Relaxed structures from a DFT study of interstitial Co in ScAl7N8 (Cm)

They can include metastable forms and reference structures, such as a clean host or a free molecule. Learned potentials proposed many of the starting structures, and made any amorphous part.

A periodic cell (Al56CoN64Sc8, charge +1, atomic moments summing to 2 μB), relaxed in r2SCAN:
129
Lattice="-10.0372 -6.3218 -0.0035 10.0372 -6.3218 0.0035 0.0141 -6.3218 10.9645" pbc="T T T"
Al 0.029 -9.476 0.024
N 1.976 -9.484 0.018
Al -4.994 -6.323 0.024
N -3.04 -6.323 0.014
Al 5.047 -6.325 0.027
N 7.005 -6.326 0.019
Al 0.037 -3.17 0.023
N 1.987 -3.165 0.012
Al 2.554 -11.078 0.936
Al -2.464 -11.047 0.928
Al -7.493 -7.888 0.932
Al -2.472 -7.906 0.923
Al 2.541 -7.89 0.938
Al 7.572 -7.936 0.916
Al 2.552 -4.759 0.94
Al -2.469 -4.731 0.941
N -0.586 -10.964 0.979
N -0.59 -7.996 0.998
N -5.615 -7.809 0.977
N 4.419 -7.81 0.98
N -5.604 -4.837 0.984
N 4.439 -4.837 0.989
N -0.584 -4.654 0.984
N -0.585 -1.685 0.981
Al 0.07 -11.037 2.7
N 6.919 -7.966 2.708
N -8.095 -7.921 2.75
Al -5.021 -7.863 2.73
Al 5.016 -7.911 2.732
N -3.114 -7.827 2.72
Al -4.989 -4.764 2.742
N -3.083 -4.763 2.748
Al 5.04 -4.765 2.745
Al 0.039 -4.73 2.74
Al 0.039 -1.625 2.733
N -3.068 -11.086 2.76
N 1.945 -11.047 2.756
Al 0.03 -7.918 2.752
N 1.938 -7.923 2.759
N 1.95 -4.731 2.755
N -5.655 -6.317 3.544
N 4.405 -6.333 3.541
N -0.628 -3.172 3.537
Al -2.529 -12.789 3.562
N -0.533 -12.682 3.637
Al 2.509 -12.646 3.638
N -0.662 -9.475 3.56
Al 7.528 -9.517 3.638
Al -2.612 -9.365 3.578
Al 2.513 -6.326 3.641
Al -7.453 -9.485 3.653
N -5.524 -9.481 3.655
Al 2.598 -9.485 3.655
N 4.5 -9.492 3.659
Al -2.433 -6.3 3.656
N -0.517 -6.323 3.663
Co -1.492 -11.077 4.584
Al 0.096 -12.675 5.542
N -2.926 -12.617 5.457
N 2.006 -12.638 5.502
N -7.952 -9.481 5.479
Al -5 -9.477 5.511
N -3.034 -9.482 5.497
N 2.131 -9.478 5.487
Al 5.061 -9.479 5.508
N 7.016 -9.475 5.493
Sc 0.091 -9.416 5.514
Sc -5.011 -6.324 5.475
N -2.941 -6.317 5.476
Al 0.046 -6.306 5.512
N 2.004 -6.321 5.499
Sc 5.019 -6.314 5.475
Sc 0.007 -3.158 5.471
Al -2.45 -14.209 6.424
Al 2.568 -14.242 6.438
Al 7.583 -11.072 6.43
Al -7.475 -11.048 6.429
Al 2.59 -11.046 6.437
Al -2.451 -7.873 6.433
Al 2.587 -7.904 6.439
N -0.57 -14.13 6.474
N -0.61 -11.134 6.468
N -5.583 -10.97 6.475
N 4.464 -10.97 6.472
N -5.591 -7.993 6.471
N 4.465 -7.983 6.47
N -0.574 -7.784 6.482
N -0.57 -4.822 6.468
Al -2.556 -11.06 6.574
Al -4.975 -14.238 8.23
N -3.066 -14.231 8.233
Al 0.039 -14.201 8.235
N 1.944 -14.205 8.24
Al -9.997 -11.074 8.226
N -8.087 -11.075 8.237
Al 0.041 -11.072 8.228
N 1.946 -11.075 8.232
Al 5.067 -11.043 8.232
N 6.973 -11.045 8.241
Al -4.981 -7.917 8.231
N -3.07 -7.916 8.24
Al 0.042 -7.874 8.238
N 1.95 -7.887 8.239
Al -5.019 -11.043 8.255
N -3.112 -11.044 8.314
N -0.625 -12.631 9.018
N -5.651 -9.473 9.028
N 4.404 -9.481 9.023
N -0.615 -6.314 9.03
Al -2.423 -15.802 9.134
N -0.508 -15.797 9.145
Al 2.507 -15.799 9.128
Al -2.506 -12.653 9.143
Al -7.452 -12.644 9.14
N -5.539 -12.647 9.146
Al 2.593 -12.641 9.138
N 4.511 -12.639 9.145
Al 7.539 -12.639 9.123
N -0.513 -9.48 9.14
Al 2.522 -9.482 9.121
Al -2.428 -9.467 9.158
N -2.941 -15.801 10.959
Sc 5.019 -15.805 10.961
N -7.968 -12.642 10.96
Sc 0.007 -12.645 10.957
N 2.075 -12.644 10.959
Sc 10.039 -12.647 10.965
N -2.944 -9.491 10.96
Sc 5.022 -9.483 10.961

A periodic cell (Al28CoN32Sc4, charge +1, atomic moments summing to 2 μB), relaxed in r2SCAN:
65
Lattice="-5.0116 6.3218 5.4805 5.0116 6.3218 -5.4805 -5.0257 6.3218 -5.484" pbc="T T T"
Al -0.061 11.159 -8.142
N -0.601 9.456 -7.446
Al -2.51 15.778 -7.353
Al -2.509 9.455 -7.332
Al -2.474 12.642 -7.311
N -0.562 12.692 -7.275
Al -4.974 9.456 -5.46
N -3.022 9.455 -5.48
Sc -0.002 9.455 -5.487
N 2.068 9.456 -5.477
N -2.96 12.612 -5.494
N -3.031 15.78 -5.518
Al -2.463 7.862 -4.558
Al -2.467 11.05 -4.559
Al -2.427 14.145 -4.568
N -0.582 7.766 -4.528
Al 2.557 7.889 -4.547
N -5.6 7.969 -4.505
N -5.601 10.941 -4.506
N -0.585 11.145 -4.529
N -5.581 14.299 -4.489
N -5.584 17.255 -4.492
Co -4.056 15.776 -3.676
Al 0.034 7.845 -2.779
Al -4.987 7.915 -2.751
Al -4.986 10.996 -2.753
Al 0.033 11.066 -2.781
N -3.084 4.736 -2.711
Al 0.046 4.728 -2.733
N 1.962 4.731 -2.728
N -3.085 7.884 -2.749
N 1.933 7.867 -2.744
N -3.084 11.025 -2.748
Al -5.073 14.074 -2.66
N -3.08 14.178 -2.707
N -0.61 6.299 -1.953
N -0.61 12.611 -1.952
N -5.639 9.456 -1.946
Al -2.463 9.454 -1.881
N -0.558 9.456 -1.931
Al -2.396 3.134 -1.785
N -0.501 3.132 -1.824
Al -2.489 6.315 -1.848
N -5.571 12.54 -1.794
Al -7.483 12.59 -1.83
Al -2.49 12.593 -1.847
Al -0.107 9.455 -0.145
Al -4.964 6.315 0.031
N -3.014 6.305 0.006
Sc -0.001 6.29 -0.01
Sc -4.991 9.456 -0.019
N -2.899 9.454 -0.028
N -7.971 12.624 -0.015
Al -4.963 12.595 0.033
N -3.012 12.607 0.007
Sc 0.001 12.621 -0.008
Al -2.455 4.702 0.934
Al -2.456 7.889 0.941
Al -2.459 11.02 0.94
Al -7.438 11.089 0.911
N -5.575 7.796 0.989
N -5.575 11.114 0.99
N -3.079 4.723 2.736
Al -4.965 7.86 2.747
N -3.049 7.857 2.752

A periodic cell (Al28CoN32Sc4, charge -1), relaxed in r2SCAN:
65
Lattice="-5.0116 6.3218 5.4805 5.0116 6.3218 -5.4805 -5.0257 6.3218 -5.484" pbc="T T T"
Al 0.046 11.062 -8.149
N -0.639 9.502 -7.38
Al -2.519 9.482 -7.273
Al -2.439 12.678 -7.286
N -0.53 12.661 -7.285
Al -2.55 15.825 -7.3
N -3.044 6.335 -5.465
Sc 4.901 6.333 -5.47
N 2.052 6.515 -5.474
N -2.925 12.685 -5.475
N -3.079 15.832 -5.458
Al -4.981 9.51 -5.414
N -3.034 9.49 -5.441
Sc 0.002 9.469 -5.448
N 2.071 9.533 -5.447
Sc -4.993 12.644 -5.434
Al -5.019 15.799 -5.435
Al -2.447 11.102 -4.554
Al -2.445 14.272 -4.554
N -0.606 7.79 -4.476
Al -2.49 7.874 -4.532
N -5.587 8.028 -4.465
Al 2.571 7.983 -4.502
N -0.57 11.173 -4.505
N -5.583 14.304 -4.462
N -5.597 10.987 -4.441
N -5.561 17.281 -4.419
N -3.043 11.095 -2.806
N -3.087 4.751 -2.665
Al -0.004 4.784 -2.695
Al -4.997 7.941 -2.705
N -3.087 7.895 -2.721
Al 0.039 7.874 -2.728
N 1.931 7.903 -2.705
Al 0.029 11.105 -2.739
Al -4.994 14.264 -2.707
N -3.08 14.322 -2.749
N 1.922 4.766 -2.635
Al -4.98 11.056 -2.645
N -0.582 12.696 -1.98
N -0.625 6.349 -1.878
Al -2.377 9.404 -1.865
N -5.711 9.468 -1.939
Al -2.439 12.784 -1.926
Al -2.432 3.199 -1.787
N -0.52 3.181 -1.781
Al -2.506 6.333 -1.796
N -0.485 9.486 -1.835
Al -7.5 12.661 -1.793
N -5.603 12.701 -1.818
Co -3.274 11.091 -0.78
Al -4.98 6.369 0.048
N -2.823 9.364 0.035
Sc -4.961 9.626 -0.019
Al -4.977 12.594 0.034
N -3.031 6.318 0.051
Al -2.449 4.752 0.982
N -5.581 7.874 0.981
Al -2.44 7.878 0.985
Al -7.557 11.099 0.976
Al -2.392 10.969 1.123
N -5.717 11.2 1.084
Al -4.958 7.943 2.731
N -3.087 4.777 2.775
N -3.068 7.913 2.787

A periodic cell (Al28CoN32Sc4, charge -1), relaxed in r2SCAN:
65
Lattice="-5.0116 6.3218 5.4805 5.0116 6.3218 -5.4805 -5.0257 6.3218 -5.484" pbc="T T T"
Al 0.103 11.143 -8.164
Al -2.521 9.481 -7.343
N -0.591 9.475 -7.282
Al -2.439 12.65 -7.309
N -0.523 12.684 -7.293
Al -4.887 15.806 -5.58
N 1.965 6.315 -5.463
Sc -4.981 6.368 -5.521
Al -4.994 9.482 -5.457
N -3.046 9.482 -5.469
N 2.101 9.482 -5.474
Sc -4.983 12.598 -5.518
N -2.905 12.642 -5.485
N -2.973 15.804 -5.497
Al 0.02 6.313 -5.443
Sc 0.026 9.48 -5.431
N -5.561 14.202 -4.571
N -5.558 17.407 -4.58
N -0.582 7.788 -4.478
Al -2.45 7.891 -4.549
Al 2.561 7.905 -4.542
N -5.609 8.01 -4.492
N -5.608 10.954 -4.492
Al -2.451 11.072 -4.55
N -0.583 11.175 -4.48
Al -2.459 14.199 -4.539
Co -5.909 15.812 -3.654
Al -4.976 7.93 -2.753
Al -4.975 11.034 -2.753
N -3.033 4.748 -2.712
Al 0.008 4.762 -2.731
N 1.892 4.796 -2.693
N -3.073 7.917 -2.74
Al 0.035 7.869 -2.737
N 1.945 7.892 -2.729
N -3.072 11.047 -2.74
Al 0.035 11.094 -2.738
Al -4.909 14.145 -2.684
N -3.033 14.217 -2.713
N -0.637 6.325 -1.955
N -5.631 9.482 -1.965
N -0.638 12.639 -1.958
Al -7.494 9.482 -1.88
N -0.519 9.481 -1.87
Al -2.437 3.16 -1.814
N -0.524 3.159 -1.823
Al -2.491 6.346 -1.828
Al -2.443 9.481 -1.839
Al -7.447 12.635 -1.83
N -5.532 12.602 -1.814
Al -2.492 12.618 -1.828
N -3 9.48 -0.05
Al -4.99 6.328 0.037
N -3.046 6.325 0.017
Sc -5.048 9.483 -0.019
N -7.915 12.645 -0.007
Al -2.45 4.736 0.939
Al -7.473 11.088 0.942
N -5.594 7.815 0.99
Al -2.472 7.924 0.954
Al -2.476 11.038 0.954
N -5.596 11.148 0.991
Al -5.001 7.879 2.748
N -3.067 4.751 2.752
N -3.118 7.845 2.787

A periodic cell (Al28CoN32Sc4, atomic moments summing to 1 μB), relaxed in r2SCAN:
65
Lattice="-5.0116 6.3218 5.4805 5.0116 6.3218 -5.4805 -5.0257 6.3218 -5.484" pbc="T T T"
Al 0.044 11.107 -8.232
N -0.584 9.535 -7.457
Al -2.42 9.638 -7.458
Al -2.447 12.685 -7.283
N -0.537 12.663 -7.277
Co -3.331 8.065 -6.228
N 1.96 6.35 -5.465
Sc -0.09 9.489 -5.473
N 1.992 9.497 -5.47
N -3.076 9.705 -5.475
Sc -5.026 12.641 -5.452
N -2.955 12.694 -5.462
Al 0.031 6.314 -5.44
Al -5.002 15.836 -5.437
N -3.053 15.806 -5.443
Al 2.482 7.939 -4.505
N -5.666 10.991 -4.459
Al -2.466 11.155 -4.499
N -0.588 11.173 -4.472
Al -2.471 14.238 -4.513
N -5.615 14.331 -4.494
N -5.606 17.337 -4.497
N -0.523 7.791 -4.424
N -5.702 8.034 -4.422
Al -2.351 7.73 -4.331
N 1.925 4.84 -2.763
N -3.081 4.76 -2.712
Al 0.006 4.782 -2.716
Al -5.021 7.943 -2.703
Al 0.054 7.899 -2.662
N 1.932 7.915 -2.675
Al -4.993 11.044 -2.723
N -3.099 11.059 -2.707
Al 0.009 11.091 -2.709
Al -4.992 14.26 -2.741
N -3.1 14.256 -2.716
N -3.096 7.913 -2.647
N -0.641 6.339 -1.899
N -5.651 9.508 -1.895
Al -7.406 12.574 -1.85
N -0.692 12.63 -1.945
Al -2.492 3.181 -1.811
N -0.592 3.206 -1.825
Al -2.521 6.314 -1.778
Al -7.533 9.495 -1.808
Al -2.445 9.507 -1.8
N -0.536 9.496 -1.802
N -5.521 12.655 -1.82
Al -2.549 12.661 -1.833
Sc -0.026 0.091 -0.016
Al -0.061 3.178 0.049
N -3.054 6.328 0.044
Sc -5.011 9.489 0.036
N -2.942 9.509 0.019
N -7.926 12.564 0.016
Al -4.997 6.341 0.055
Al -2.465 7.924 0.935
Al -2.457 11.101 0.92
Al -2.514 4.728 0.959
N -5.606 7.825 1.021
Al -7.483 11.046 0.965
N -5.604 11.161 1.005
N -3.068 7.895 2.72
N -3.095 4.745 2.774
Al -5.017 7.89 2.801

A periodic cell (Al28CoN32Sc4, atomic moments summing to 1 μB), relaxed in r2SCAN:
65
Lattice="-5.0116 6.3218 5.4805 5.0116 6.3218 -5.4805 -5.0257 6.3218 -5.484" pbc="T T T"
Al 0.03 11.034 -8.195
N -0.624 9.466 -7.391
Al -2.553 9.481 -7.301
Al -2.445 12.644 -7.304
N -0.531 12.637 -7.3
Co -1.072 7.764 -6.316
Sc -5.015 6.319 -5.481
N -2.93 6.359 -5.509
Al -5.038 9.488 -5.469
N 2.15 9.481 -5.489
N -2.968 12.672 -5.491
Al -4.973 15.823 -5.458
N -3.024 15.833 -5.475
Al 0.17 6.294 -5.372
N 2.052 6.309 -5.449
N -3.123 9.545 -5.45
Sc 0.094 9.571 -5.416
Al -2.459 14.228 -4.565
Al 2.58 7.919 -4.527
N -5.584 7.985 -4.49
Al -2.538 7.969 -4.493
N -5.611 10.969 -4.513
Al -2.492 11.103 -4.545
N -0.626 11.216 -4.477
N -5.603 14.343 -4.519
N -5.581 17.29 -4.473
N -0.613 7.881 -4.413
Al -4.98 11.01 -2.77
Al -4.925 14.234 -2.8
N -3.071 4.736 -2.73
Al 0.038 4.763 -2.72
N 1.945 4.759 -2.72
Al -4.998 7.91 -2.725
N -3.099 7.926 -2.69
Al 0.03 7.905 -2.701
N 1.943 7.888 -2.724
N -3.072 11.052 -2.722
Al -0.004 11.091 -2.735
N -3.043 14.24 -2.749
N -5.658 9.471 -1.953
N -5.569 12.563 -1.976
N -0.624 6.328 -1.932
Al -7.534 9.486 -1.854
Al -7.527 12.61 -1.924
N -0.618 12.661 -1.933
Al -2.423 3.166 -1.842
N -0.52 3.166 -1.842
Al -2.507 6.326 -1.839
Al -2.436 9.495 -1.815
N -0.524 9.504 -1.804
Al -2.496 12.644 -1.848
Al -4.99 6.343 0.027
N -3.032 6.326 0.013
Sc -0.008 6.327 0.005
Sc -5.019 9.505 -0.019
N -2.946 9.498 -0.001
Al -2.441 4.738 0.934
Al -2.463 7.931 0.931
Al -7.461 11.108 0.933
N -5.602 7.837 0.961
Al -2.425 11.03 0.964
N -5.576 11.172 1.002
N -3.116 4.724 2.717
Al -5.004 7.898 2.723
N -3.119 7.901 2.707

A periodic cell (Al28CoN32Sc4, atomic moments summing to 1 μB), relaxed in r2SCAN:
65
Lattice="-5.0116 6.3218 5.4805 5.0116 6.3218 -5.4805 -5.0257 6.3218 -5.484" pbc="T T T"
Al 0.074 11.137 -8.208
N -0.626 9.494 -7.41
Al -2.577 9.494 -7.321
Al -2.444 12.667 -7.304
N -0.533 12.676 -7.303
Al -4.879 15.815 -5.568
N -2.909 6.335 -5.477
Al -0.01 6.344 -5.458
N 1.927 6.375 -5.485
Al -5.004 9.494 -5.455
N -3.054 9.494 -5.462
Sc -0.013 9.493 -5.498
N 2.06 9.494 -5.489
Al -0.01 12.642 -5.457
N -2.909 12.653 -5.477
N -2.991 15.815 -5.487
N -0.592 7.829 -4.492
Al -2.464 7.907 -4.532
Al 2.541 7.938 -4.543
N -5.621 8.026 -4.492
N -5.621 10.962 -4.492
Al -2.464 11.08 -4.532
N -0.592 11.157 -4.491
N -5.607 14.152 -4.538
Al -2.455 14.216 -4.544
N -5.607 17.478 -4.538
Co -6.149 15.815 -3.814
N -3.06 4.745 -2.733
Al -0.006 4.779 -2.733
N 1.883 4.812 -2.69
Al -4.989 7.94 -2.745
N -3.084 7.935 -2.721
Al 0.03 7.89 -2.744
N 1.94 7.904 -2.726
Al -4.99 11.046 -2.745
N -3.085 11.053 -2.721
Al 0.03 11.096 -2.744
Al -4.938 14.173 -2.727
N -3.06 14.242 -2.732
N -0.655 6.343 -1.96
N -0.655 12.644 -1.96
Al -7.5 9.494 -1.868
N -5.631 9.493 -1.938
N -0.512 9.493 -1.854
Al -2.446 3.172 -1.825
N -0.532 3.171 -1.824
Al -2.515 6.343 -1.842
Al -2.425 9.494 -1.817
Al -7.456 12.642 -1.823
N -5.545 12.633 -1.824
Al -2.516 12.644 -1.842
Sc 0.04 0.077 -0.044
N -3.085 6.291 -0.004
Sc 0.04 6.267 -0.044
Sc -4.994 9.494 -0.007
N -2.905 9.493 0.035
Al -2.47 4.728 0.938
Al -2.539 7.816 0.95
Al -7.467 11.093 0.936
Al -2.539 11.171 0.949
N -5.586 7.827 0.979
N -5.587 11.16 0.979
Al -5.017 7.886 2.748
N -3.072 4.761 2.755
N -3.129 7.853 2.791

A periodic cell (Al28CoN32Sc4, charge +3), relaxed in HSE06:
65
Lattice="-5.0116 6.3218 5.4805 5.0116 6.3218 -5.4805 -5.0257 6.3218 -5.484" pbc="T T T"
Sc -0.013 12.598 -10.922
Al 0.09 11.101 -8.168
N -0.717 9.479 -7.491
N -0.523 12.637 -7.297
Al -2.421 12.651 -7.293
Al -2.68 9.479 -7.074
N -2.957 6.324 -5.466
Al -0.012 6.363 -5.458
N 1.941 6.43 -5.518
Sc -0.013 9.479 -5.508
N 2.059 9.479 -5.493
N -2.956 12.633 -5.467
Al -0.012 12.595 -5.457
Al -4.899 15.801 -5.521
N -2.997 15.801 -5.466
Al -5.034 9.479 -5.392
Sc -5.024 12.681 -5.441
N -3.089 9.479 -5.321
N -0.593 7.844 -4.486
Al -2.474 7.875 -4.466
Al 2.558 7.949 -4.526
N -5.594 7.952 -4.48
N -5.595 11.006 -4.48
Al -2.475 11.083 -4.465
N -0.594 11.114 -4.486
Al -2.419 14.204 -4.545
N -5.701 14.405 -4.434
N -5.701 17.196 -4.434
N 2.02 4.674 -2.757
N -3.048 4.713 -2.744
Al 0.038 4.743 -2.719
Al -4.971 7.92 -2.712
N -3.057 7.907 -2.653
Al 0.055 7.878 -2.734
N 1.957 7.872 -2.721
Al -4.971 11.038 -2.712
N -3.057 11.051 -2.653
Al 0.055 11.08 -2.735
Al -4.922 14.179 -2.688
N -3.048 14.245 -2.744
Al -2.469 6.29 -1.855
N -0.569 6.306 -1.899
Al -7.501 9.479 -1.856
N -5.618 9.479 -1.92
Al -2.47 12.668 -1.855
N -0.57 12.651 -1.899
Al -2.4 3.157 -1.821
N -0.469 3.157 -1.797
Al -2.384 9.479 -1.8
N -0.487 9.479 -1.81
Al -7.433 12.629 -1.812
N -5.535 12.643 -1.817
N -3.071 6.206 -0.037
Sc -5.013 9.479 0.002
N -2.884 9.479 0.13
Al -2.628 7.705 0.843
Al -2.627 11.253 0.843
Al -7.431 11.076 0.935
Al -2.454 4.687 0.954
N -5.537 7.797 0.989
N -5.537 11.161 0.989
Co -1.74 9.479 1.848
N -2.991 7.963 2.724
N -3.054 4.763 2.759
Al -4.973 7.893 2.761

A periodic cell (Al28CoN32Sc4, charge +2, net moment 1 μB), relaxed in HSE06:
65
Lattice="-5.0116 6.3218 5.4805 5.0116 6.3218 -5.4805 -5.0257 6.3218 -5.484" pbc="T T T"
Al 0.082 11.108 -8.195
N -0.699 9.479 -7.494
N -0.525 12.641 -7.295
Al -2.429 12.651 -7.289
Al -2.681 9.478 -7.126
Sc -5 6.32 -5.468
N -2.936 6.326 -5.459
Al -0.015 6.355 -5.453
N 1.933 6.422 -5.505
Sc -0.019 9.479 -5.525
N 2.053 9.479 -5.49
Sc -5.001 12.639 -5.467
N -2.936 12.632 -5.46
Al -0.015 12.603 -5.453
Al -4.919 15.801 -5.505
N -3.008 15.801 -5.459
Al -5.031 9.479 -5.397
N -3.081 9.479 -5.349
N -0.588 7.847 -4.487
Al -2.467 7.881 -4.472
Al 2.549 7.949 -4.521
N -5.605 7.97 -4.471
N -5.605 10.989 -4.471
Al -2.468 11.077 -4.472
N -0.588 11.111 -4.487
Al -2.432 14.208 -4.54
N -5.636 14.311 -4.481
N -5.634 17.292 -4.482
N -3.05 4.715 -2.734
N 1.97 4.733 -2.724
Al 0.031 4.758 -2.72
Al -4.979 7.923 -2.709
N -3.065 7.914 -2.661
Al 0.048 7.883 -2.731
N 1.953 7.883 -2.712
Al -4.979 11.034 -2.709
N -3.065 11.044 -2.661
Al 0.048 11.074 -2.731
Al -4.93 14.172 -2.714
N -3.05 14.242 -2.734
N -0.598 6.318 -1.913
N -5.617 9.479 -1.9
N -0.599 12.639 -1.913
Al -2.408 3.157 -1.819
N -0.48 3.157 -1.798
Al -2.484 6.298 -1.847
Al -7.503 9.479 -1.838
Al -2.388 9.479 -1.788
N -0.492 9.479 -1.812
Al -7.441 12.628 -1.809
N -5.537 12.639 -1.815
Al -2.485 12.659 -1.847
N -3.078 6.214 -0.024
Sc -4.98 9.479 0.019
N -2.859 9.479 0.13
Al -2.577 7.697 0.881
Al -7.443 11.072 0.941
Al -2.576 11.261 0.88
Al -2.462 4.687 0.959
N -5.552 7.804 0.988
N -5.552 11.154 0.989
Co -1.684 9.479 1.819
N -3.058 4.753 2.768
Al -4.981 7.877 2.76
N -3.043 7.902 2.758

A periodic cell (Al28CoN32Sc4, charge +1, net moment 2 μB), relaxed in HSE06:
65
Lattice="-5.0116 6.3218 5.4805 5.0116 6.3218 -5.4805 -5.0257 6.3218 -5.484" pbc="T T T"
Al 0.072 11.103 -8.202
N -0.627 9.493 -7.378
Al -2.431 12.66 -7.319
N -0.525 12.661 -7.317
Al -2.621 9.494 -7.162
Sc -4.992 6.344 -5.499
N -2.93 6.339 -5.491
Al -0.015 6.359 -5.47
N 1.934 6.416 -5.518
Sc 0.018 9.494 -5.477
N 2.083 9.494 -5.497
Sc -4.992 12.642 -5.499
N -2.929 12.647 -5.491
Al -0.014 12.628 -5.47
Al -4.925 15.816 -5.529
N -3.004 15.816 -5.486
Al -5.034 9.493 -5.429
N -3.088 9.493 -5.38
Al -2.444 14.218 -4.558
N -0.59 7.84 -4.495
Al -2.465 7.893 -4.511
Al 2.557 7.949 -4.539
N -5.604 7.986 -4.496
N -5.603 11.001 -4.496
Al -2.464 11.093 -4.51
N -0.589 11.147 -4.494
N -5.6 14.29 -4.534
N -5.6 17.341 -4.533
Co -6.586 15.815 -3.664
N -3.056 4.728 -2.751
N -3.056 14.258 -2.752
Al 0.035 4.771 -2.745
N 1.961 4.762 -2.735
Al -4.983 7.936 -2.739
N -3.075 7.921 -2.709
Al 0.035 7.886 -2.741
N 1.943 7.896 -2.733
Al -4.983 11.052 -2.739
N -3.074 11.066 -2.708
Al 0.035 11.101 -2.741
Al -4.94 14.206 -2.722
Al -2.494 6.316 -1.869
N -0.613 6.324 -1.935
Al -7.511 9.493 -1.871
N -5.63 9.494 -1.939
Al -2.494 12.671 -1.868
N -0.613 12.664 -1.936
Al -2.416 3.171 -1.836
N -0.491 3.172 -1.825
Al -2.417 9.493 -1.834
N -0.506 9.493 -1.843
Al -7.443 12.649 -1.839
N -5.536 12.648 -1.836
N -3.077 6.249 -0.038
Sc -5.007 9.493 -0.015
N -2.925 9.493 0.01
Al -2.564 7.771 0.849
Al -2.564 11.216 0.848
Al -2.454 4.717 0.941
Al -7.456 11.091 0.923
N -5.566 7.823 0.969
N -5.566 11.164 0.969
N -3.068 4.768 2.747
Al -4.976 7.895 2.735
N -3.051 7.904 2.745

A periodic cell (Al28CoN32Sc4, net moment 1 μB), relaxed in HSE06:
65
Lattice="-5.0116 6.3218 5.4805 5.0116 6.3218 -5.4805 -5.0257 6.3218 -5.484" pbc="T T T"
Al 0.043 11.073 -8.289
Al -2.305 9.479 -7.504
N -0.463 9.465 -7.535
Al 2.436 9.454 -7.382
Al -2.446 12.603 -7.296
N -0.54 12.604 -7.295
Al -2.538 15.78 -7.289
Co -4.132 9.349 -6.264
N -2.929 6.323 -5.465
Sc -5.014 6.447 -5.477
N -2.45 9.448 -5.496
Sc -0.166 9.454 -5.495
N 2.088 9.465 -5.453
Sc -5.017 12.492 -5.466
N -2.937 12.582 -5.47
Al -5.003 15.786 -5.468
N -3.056 15.777 -5.449
N -5.579 14.241 -4.569
Al -2.485 14.175 -4.556
N -5.575 17.335 -4.574
Al -2.364 7.843 -4.516
Al -2.372 11.059 -4.525
N -0.464 11.168 -4.45
N -0.462 7.739 -4.442
Al 2.293 7.77 -4.44
N -5.887 7.879 -4.342
N -5.891 11.063 -4.336
N -3.088 4.733 -2.752
N 1.983 4.751 -2.798
N -3.109 7.889 -2.757
N -3.113 11.021 -2.763
Al -4.976 14.173 -2.803
N -3.096 14.18 -2.757
Al 0.033 4.734 -2.73
Al -5.038 7.894 -2.709
Al -5.039 11.026 -2.703
Al -0.013 11.064 -2.653
Al -0.01 7.843 -2.649
N 1.862 7.852 -2.61
N -0.655 6.264 -1.894
N -5.655 9.46 -1.893
Al -2.539 12.612 -1.853
N -0.662 12.636 -1.902
N -0.657 3.125 -1.846
Al -2.535 6.3 -1.844
Al -2.475 9.457 -1.848
N -0.575 9.455 -1.819
Al -7.459 12.643 -1.812
N -5.553 12.638 -1.808
Al -5.021 6.335 0.017
N -3.108 6.344 -0.021
Sc -5.012 9.457 0.023
N -2.947 9.462 -0.019
Al -5.014 12.577 0.025
N -3.103 12.581 -0.027
Al -0.948 3.157 0.258
Al -2.437 7.883 0.88
Al -2.433 11.045 0.874
Al -7.494 11.055 0.928
Al -2.726 4.835 1.046
N -5.62 7.803 0.99
N -5.616 11.107 1
Al -4.992 7.84 2.737
N -3.033 7.858 2.688
N -3.152 4.745 2.874

A periodic cell (Al28CoN32Sc4, charge -1), relaxed in HSE06:
65
Lattice="-5.0116 6.3218 5.4805 5.0116 6.3218 -5.4805 -5.0257 6.3218 -5.484" pbc="T T T"
Al 0.014 11.059 -8.186
N -0.6 9.494 -7.358
Al -2.496 9.499 -7.285
Al -2.402 12.673 -7.298
N -0.497 12.67 -7.286
Co -4.069 16.166 -6.256
N -2.837 6.355 -5.471
N 1.939 6.374 -5.509
Al -4.958 9.474 -5.47
N 2.122 9.491 -5.507
N -2.883 12.697 -5.467
Sc -4.965 12.798 -5.465
Sc -4.922 18.728 -5.513
Al 0.028 6.391 -5.445
N -3.007 9.512 -5.444
Sc 0.056 9.51 -5.44
N -5.514 7.91 -4.594
Al 2.643 7.896 -4.613
N -5.526 11.036 -4.589
Al -2.425 7.918 -4.545
N -0.545 7.87 -4.461
Al -2.432 11.109 -4.542
N -0.554 11.159 -4.467
Al -2.337 14.242 -4.543
N -5.861 14.205 -4.331
N -5.871 17.389 -4.312
N -3.066 4.757 -2.762
Al -4.934 7.878 -2.824
N -3.052 7.911 -2.755
N 2.029 7.868 -2.807
Al -4.95 11.102 -2.81
N -3.071 11.106 -2.757
N -3.077 14.264 -2.773
Al 0.027 4.803 -2.65
Al 0.082 7.937 -2.694
Al 0.076 11.107 -2.685
Al -4.999 14.258 -2.707
N 1.898 4.78 -2.605
N -5.449 9.486 -2.075
Al -7.306 9.464 -2.018
Al -2.434 3.183 -1.861
Al -2.49 6.348 -1.853
N -0.61 6.381 -1.887
Al -2.53 9.511 -1.896
N -0.641 9.509 -1.852
Al -2.505 12.672 -1.852
N -0.64 12.666 -1.909
N -0.535 3.188 -1.824
Al -7.404 12.643 -1.819
N -5.499 12.647 -1.81
Al -4.975 6.305 0.029
N -3.064 6.293 -0.031
N -7.387 9.512 -0.036
Sc -5.162 9.514 -0.03
N -2.887 9.493 0.025
Al -0.85 9.468 0.234
Al -2.383 4.755 0.872
Al -7.356 11.111 0.931
N -5.432 7.799 1.028
Al -2.69 7.814 1.034
N -5.432 11.226 1.042
Al -2.681 11.173 1.035
N -2.959 4.794 2.669
Al -4.988 7.896 2.827
N -3.113 7.898 2.868
